Relaxed surfaces of PtSb (P63/mmc)

Miller indices refer to the conventional cell with roughly a = 4.2 Å, c = 5.5 Å. A slab's termination, or an adsorbate's site, needn't be the most stable one. Unless it was free, the lattice is the bulk crystal's, which may come from another functional.

A (10-10) slab with H added as an adsorbate (HPt12Sb12), relaxed in r2SCAN with the first 16 atoms held:
25
Lattice="4.1787 5.5282 0 -4.1787 5.5282 0 0 0 23.9303" pbc="T T F"
Sb 0 4.146 6.053
Sb 0 9.674 6.053
Pt -2.089 2.771 7.225
Pt 2.089 2.771 7.225
Pt -2.089 5.522 7.225
Pt 2.089 5.522 7.225
Sb 0 1.382 8.228
Sb 0 6.91 8.228
Sb -2.089 4.146 9.575
Sb 2.089 4.146 9.575
Pt 0 0 10.715
Pt 0 2.764 10.715
Pt 0 5.528 10.715
Pt 0 8.292 10.715
Sb -2.089 6.91 11.855
Sb 2.089 6.91 11.855
Sb 0.029 4.146 13.174
Sb -0.028 9.675 13.174
Pt 2.09 5.555 14.214
Pt -2.089 8.266 14.213
Pt -2.089 2.766 14.291
Pt -2.089 5.527 14.292
Sb 0 1.382 15.441
H -2.088 4.144 15.393
Sb 0 6.911 15.441

A (11-20) slab with H added as an adsorbate (HPt8Sb8), relaxed in r2SCAN with the first 8 atoms held:
17
Lattice="5.5282 0 0 0 7.2377 0 0 0 20.5481" pbc="T T F"
Sb 4.146 2.29 5.85
Sb 1.382 4.948 5.85
Pt 0 0 6.233
Pt 2.764 0 6.233
Pt 0 3.619 7.901
Pt 2.764 3.619 7.901
Sb 1.382 1.274 8.053
Sb 4.146 5.964 8.053
Sb 1.382 4.907 9.944
Pt 5.499 0 10.149
Sb 4.144 2.387 10.07
Pt 2.739 0.034 10.151
Pt 2.754 3.758 11.918
Pt 5.51 3.783 11.925
Sb 1.351 1.38 12.15
Sb 4.123 6.076 12.308
H 1.369 4.42 12.811
